Relaxed surfaces of BaZn2Pt3 (P6/mmm)

Miller indices refer to the conventional cell with roughly a = 5.7 Å, c = 4.0 Å. A slab's termination, or an adsorbate's site, needn't be the most stable one. Unless it was free, the lattice is the bulk crystal's, which may come from another functional.

A (20-21) slab (10 Ba, 30 Pt and 20 Zn atoms), relaxed in r2SCAN+rVV10:
60
Lattice="9.7734 0 0 -3.3017 10.8709 0 0 0 26.2595" pbc="T T F"
Ba 6.344 10.819 7.917
Zn 3.23 3.912 8.531
Zn 1.627 9.437 8.54
Pt 6.529 0.561 9.099
Pt 0.918 3.083 9.055
Pt 5.605 3.098 9.137
Pt 4.666 5.975 9.137
Pt 4.034 8.581 9.096
Pt -0.792 8.829 9.051
Zn 8.098 2.631 9.186
Zn 6.506 7.748 9.205
Ba 1.261 6.327 9.593
Ba 3.288 0.99 9.949
Zn 6.571 4.984 10.467
Zn 4.789 10.348 10.739
Pt -0.076 1.456 11.026
Pt -2.56 9.609 11.015
Pt -0.864 4.162 11.084
Pt 4.002 4.192 11.083
Pt -1.717 6.936 11.083
Pt 2.349 9.605 11.065
Zn 1.573 3.451 11.438
Zn -0.089 8.871 11.44
Ba 4.759 7.349 12.025
Ba 6.509 2.016 12.067
Zn 1.58 0.471 12.746
Zn -0.028 5.934 12.723
Pt 3.205 2.445 13.131
Pt 2.377 5.175 13.13
Pt 7.264 5.175 13.13
Pt 1.55 7.904 13.128
Pt 0.727 10.61 13.13
Pt 5.613 10.61 13.13
Zn 4.783 4.415 13.537
Zn 3.175 9.879 13.514
Ba -0.004 3 14.234
Ba -1.754 8.333 14.192
Zn 4.844 1.478 14.82
Zn 3.182 6.899 14.821
Pt 2.406 0.744 15.194
Pt 7.315 0.741 15.244
Pt 6.472 3.413 15.176
Pt 0.753 6.157 15.176
Pt 5.619 6.188 15.175
Pt 4.831 8.893 15.234
Zn 9.74 0.001 15.521
Zn 7.957 5.366 15.793
Ba 1.467 9.36 16.311
Ba 3.494 4.023 16.666
Zn 8.022 2.602 17.054
Pt 0.089 4.375 17.123
Pt -0.85 7.251 17.122
Zn 6.43 7.719 17.073
Pt 5.547 1.52 17.208
Pt 0.721 1.768 17.164
Pt 3.837 7.266 17.204
Pt -1.774 9.788 17.161
Zn 3.128 0.913 17.719
Zn 1.525 6.438 17.729
Ba 4.883 10.401 18.343

A (20-21) slab (5 Ba, 15 Pt and 10 Zn atoms), relaxed in r2SCAN+rVV10 with the first 11 atoms held:
30
Lattice="5.6806 0 0 2.8403 9.3516 0 0 0 25.5622" pbc="T T F"
Ba 2.84 0.794 11.387
Zn 5.681 5.038 12.084
Pt 5.681 2.485 12.432
Pt 4.26 7.161 12.432
Pt 7.101 7.161 12.432
Zn 2.84 9.283 12.781
Ba 2.84 4.176 13.478
Zn 5.681 8.42 14.176
Pt 1.42 1.191 14.524
Pt 4.26 1.191 14.524
Pt 5.681 5.867 14.524
Zn 2.84 7.634 7.87
Pt 2.84 5.181 8.42
Pt 1.517 0.265 8.48
Pt 4.164 0.265 8.48
Zn 2.84 2.505 8.506
Ba 5.681 6.502 8.999
Zn 5.681 1.763 9.781
Pt 1.446 3.746 10.39
Pt 4.234 3.746 10.39
Pt 2.84 8.432 10.402
Zn 2.84 5.897 10.759
Zn 5.681 3.305 14.847
Ba 2.84 7.5 15.636
Zn 2.84 2.454 16.288
Pt 1.463 4.569 16.489
Pt 4.217 4.569 16.489
Pt 5.681 9.183 16.568
Zn 5.681 6.693 17.062
Ba 5.681 1.655 17.658

A (11-21) slab (10 Ba, 30 Pt and 20 Zn atoms), relaxed in r2SCAN+rVV10:
60
Lattice="6.9341 0 0 0.0928 13.8679 0 0 0 27.3564" pbc="T T F"
Pt 6.804 0.131 8.339
Ba 4.511 2.433 8.722
Ba 4.625 9.31 8.834
Zn 6.962 4.726 8.95
Zn 2.268 6.936 8.961
Zn 0.112 11.592 8.966
Zn 2.36 13.838 8.961
Pt 1.074 2.316 9.183
Pt 4.683 5.742 9.202
Pt 1.272 9.221 9.205
Pt 4.72 12.788 9.191
Pt 2.269 4.687 10.174
Pt 2.366 11.592 10.237
Ba 6.92 6.982 11.315
Pt 3.393 0.053 11.378
Ba 6.893 0.054 11.39
Zn 2.333 2.395 11.351
Pt 6.915 3.543 11.384
Zn 4.564 4.614 11.396
Pt 3.441 6.974 11.362
Zn 2.359 9.309 11.42
Pt 6.956 10.47 11.358
Zn 4.644 11.573 11.379
Pt 4.6 2.349 12.523
Pt 4.657 9.273 12.493
Zn 4.552 0.068 13.694
Pt 2.255 1.237 13.672
Zn 6.883 2.383 13.693
Ba 2.28 4.685 13.678
Pt 5.747 4.685 13.678
Zn 4.612 6.987 13.663
Pt 2.306 8.133 13.684
Zn 6.943 9.302 13.663
Ba 2.327 11.619 13.678
Pt 5.794 11.619 13.678
Pt 6.895 7.021 14.834
Pt 6.838 0.097 14.863
Zn 2.202 0.061 15.937
Pt 1.119 2.395 15.994
Ba 4.575 2.388 16.041
Zn 6.931 4.756 15.96
Pt 4.58 5.827 15.972
Zn 2.227 6.975 16.005
Pt 1.168 9.317 15.978
Ba 4.602 9.315 15.966
Zn 6.943 11.665 15.977
Pt 4.632 12.768 15.999
Pt 2.288 11.646 17.119
Pt 2.292 4.683 17.182
Pt 3.289 0.149 18.152
Pt 6.812 3.628 18.155
Pt 3.487 7.054 18.173
Pt 6.868 10.45 18.165
Zn 2.292 2.434 18.395
Zn 4.533 4.644 18.406
Zn 2.293 9.4 18.395
Zn 4.541 11.645 18.39
Ba 6.87 0.06 18.523
Ba 0.05 6.937 18.634
Pt 4.691 9.239 19.017

A (10-10) slab (3 Ba, 9 Pt and 6 Zn atoms), relaxed in r2SCAN+rVV10 with the first 6 atoms held:
18
Lattice="3.9765 0 0 0 5.6806 0 0 0 28.9188" pbc="T T F"
Zn 0 0 12.82
Pt 1.988 1.42 13.639
Pt 1.988 4.26 13.639
Zn 0 2.84 14.459
Ba 0 0 16.099
Pt 1.988 2.84 16.099
Zn 0 2.84 7.974
Pt 1.988 1.491 8.857
Pt 1.988 4.19 8.857
Zn 0 0 9.283
Pt 1.988 0 11.178
Ba 0 2.84 11.19
Zn 0 2.84 17.764
Pt 1.988 1.434 18.555
Pt 1.988 4.246 18.555
Zn 0 0 19.362
Pt 1.988 0 20.928
Ba 0 2.84 21.127

A (10-11) slab (5 Ba, 15 Pt and 10 Zn atoms), relaxed in r2SCAN+rVV10 with the first 11 atoms held:
30
Lattice="5.6806 0 0 2.8403 6.3257 0 0 0 30.232" pbc="T T F"
Pt 1.42 1.837 13.054
Pt 4.26 1.837 13.054
Ba 5.681 5 13.054
Zn 2.84 3.724 14.085
Pt 2.84 6.249 14.601
Zn 5.681 2.449 15.116
Ba 2.84 1.174 16.147
Pt 4.26 4.336 16.147
Pt 7.101 4.336 16.147
Zn 2.84 6.224 17.178
Pt 5.681 2.423 17.693
Zn 5.681 5.348 7.888
Pt 2.84 1.429 8.656
Zn 2.84 3.906 8.723
Ba 5.681 2.393 9.698
Pt 4.279 5.602 9.988
Pt 7.082 5.602 9.988
Zn 2.84 1.183 11.079
Pt 2.84 3.744 11.498
Zn 2.84 6.287 11.997
Zn 5.681 4.95 18.229
Pt 1.415 0.498 19.248
Pt 4.266 0.498 19.248
Ba 2.84 3.666 19.235
Zn 5.681 2.396 20.242
Pt 5.681 5.007 20.838
Zn 2.84 1.189 21.336
Pt 1.445 3.111 22.13
Pt 4.235 3.111 22.13
Ba 2.84 6.104 22.444

A (30-31) slab (14 Ba, 42 Pt and 28 Zn atoms), relaxed in r2SCAN+rVV10:
84
Lattice="11.3612 0 0 2.8403 12.9041 0 0 0 26.412" pbc="T T F"
Pt 2.851 1.811 8.099
Ba 11.476 3.44 8.485
Ba 5.572 3.462 8.49
Zn 2.84 7.931 8.59
Zn 8.525 7.931 8.591
Zn 5.682 12.204 8.569
Zn 11.365 12.215 8.737
Pt 4.329 10.039 8.878
Pt 7.033 10.041 8.879
Pt 10.018 10.025 8.874
Pt 12.709 10.022 8.872
Pt 2.844 5.595 9.482
Pt 8.514 5.588 9.483
Zn 8.546 11.745 9.94
Zn 2.818 11.75 9.93
Zn 8.522 3.065 10.127
Ba 5.683 7.327 10.09
Ba 11.359 7.311 10.096
Pt 1.434 0.892 10.245
Pt 4.252 0.891 10.244
Pt 7.15 0.935 10.211
Pt 9.895 0.935 10.211
Zn 2.84 3.081 10.229
Pt 2.837 9.176 10.987
Pt 8.523 9.168 10.983
Zn 5.688 2.432 11.688
Zn 11.355 2.432 11.689
Pt 7.098 4.547 11.684
Pt 9.944 4.55 11.685
Pt 1.404 4.567 11.685
Pt 4.279 4.567 11.684
Zn 2.844 6.717 11.736
Zn 8.516 6.711 11.743
Ba 5.676 11.031 11.662
Ba 11.363 11.03 11.69
Pt 2.857 12.841 12.422
Pt 8.501 12.844 12.421
Ba 2.84 1.801 13.206
Ba 8.521 1.801 13.206
Zn 5.694 6.115 13.166
Zn 11.352 6.109 13.175
Pt 12.78 8.244 13.207
Pt 4.26 8.253 13.206
Pt 7.102 8.261 13.205
Pt 9.941 8.253 13.206
Zn 2.827 10.391 13.246
Zn 8.53 10.397 13.237
Pt 5.664 3.664 13.99
Pt 11.381 3.662 13.991
Zn 5.687 1.169 14.723
Zn 11.354 1.169 14.724
Ba 8.519 5.475 14.722
Zn 5.677 9.789 14.676
Zn 11.366 9.795 14.669
Pt 4.242 11.938 14.728
Pt 7.117 11.938 14.727
Pt 9.938 11.956 14.727
Pt 12.785 11.958 14.728
Ba 2.845 5.474 14.75
Pt 5.684 7.33 15.425
Pt 11.359 7.337 15.429
Zn 2.841 0.52 16.183
Pt 1.429 2.71 16.168
Pt 4.247 2.709 16.167
Pt 7.147 2.667 16.201
Pt 9.892 2.666 16.201
Zn 8.52 0.537 16.285
Ba 2.838 9.178 16.322
Ba 8.523 9.195 16.316
Zn 5.703 4.755 16.482
Zn 11.336 4.76 16.472
Pt 5.677 10.91 16.93
Pt 11.368 10.917 16.93
Pt 1.488 6.465 17.533
Pt 4.192 6.466 17.534
Pt 7.173 6.483 17.54
Pt 9.864 6.481 17.538
Zn 8.517 4.29 17.675
Zn 2.839 4.301 17.843
Zn 5.681 8.574 17.822
Zn 11.357 8.574 17.821
Ba 0.109 0.139 17.922
Ba 5.566 0.161 17.927
Pt 2.83 1.791 18.313

A (21-31) slab (14 Ba, 42 Pt and 28 Zn atoms), relaxed in r2SCAN+rVV10:
84
Lattice="9.7734 0 0 -3.17 13.5011 0 0 0 27.5906" pbc="T T F"
Pt 6.373 11.3 8.108
Zn 4.856 13.277 8.105
Zn 6.564 6.433 8.257
Ba 4.529 3.656 8.547
Ba 3.114 10.408 8.535
Pt 5.742 0.249 8.891
Pt 4.202 6.931 8.864
Pt 0.689 0.278 8.985
Pt -0.861 7.053 9.047
Zn 3.177 0.687 9.208
Zn 1.645 7.446 9.183
Zn -1.426 11.546 9.646
Pt 1.581 2.685 9.712
Zn 0.055 4.822 9.717
Pt 0.086 9.447 9.694
Ba 6.531 8.847 10.33
Ba 8.099 2.08 10.35
Pt 7.356 5.345 10.432
Pt 2.447 5.35 10.435
Pt 0.885 12.115 10.447
Pt 5.699 12.138 10.495
Zn 4.899 5.951 11.032
Zn 3.291 12.723 11.06
Pt 3.249 7.964 11.245
Pt 4.805 1.227 11.263
Zn 3.23 3.21 11.572
Zn 1.671 9.962 11.566
Ba 1.607 0.394 12.111
Pt 0.776 3.831 12.122
Pt 5.686 3.762 12.052
Ba 0.029 7.161 12.115
Pt 4.099 10.514 12.079
Pt -0.806 10.575 12.098
Zn 8.1 4.376 12.68
Zn 6.521 11.131 12.693
Pt 4.95 13.15 12.95
Pt 6.508 6.37 12.959
Zn 6.473 1.611 13.222
Zn 4.898 8.359 13.217
Pt 4.028 2.212 13.795
Pt 8.915 2.212 13.795
Ba 3.24 5.592 13.787
Pt 2.443 8.963 13.795
Pt 7.33 8.963 13.795
Ba 1.647 12.334 13.804
Zn 1.584 2.813 14.369
Zn -0.011 9.567 14.373
Pt -0.063 4.776 14.641
Pt -1.622 11.556 14.631
Zn 9.73 0.049 14.91
Zn 8.139 6.795 14.898
Pt 7.281 0.594 15.468
Pt 2.371 0.663 15.539
Ba 6.449 4.031 15.48
Pt 0.788 7.412 15.512
Pt 5.693 7.351 15.493
Ba 4.858 10.765 15.476
Zn 4.827 1.215 16.018
Zn 3.216 7.964 16.025
Pt 3.252 3.197 16.327
Pt 1.638 9.962 16.345
Zn 1.596 5.203 16.53
Zn -0.012 11.975 16.559
Pt -0.812 5.788 17.096
Pt 4.001 5.811 17.143
Ba -0.042 2.345 17.241
Pt -2.469 12.581 17.159
Pt 2.44 12.576 17.155
Ba -1.644 9.079 17.26
Pt 6.475 1.74 17.879
Zn 6.312 6.38 17.945
Pt 4.801 8.479 17.897
Zn 4.832 13.104 17.874
Zn 4.88 3.738 18.383
Zn 3.242 10.48 18.407
Pt 5.748 10.873 18.544
Pt 7.367 4.146 18.606
Pt 2.315 4.175 18.699
Pt 0.685 10.994 18.727
Ba 3.528 0.769 19.044
Ba 1.772 7.518 19.055
Zn -1.677 11.493 19.334
Zn 0.031 4.649 19.485
Pt -1.487 6.626 19.483
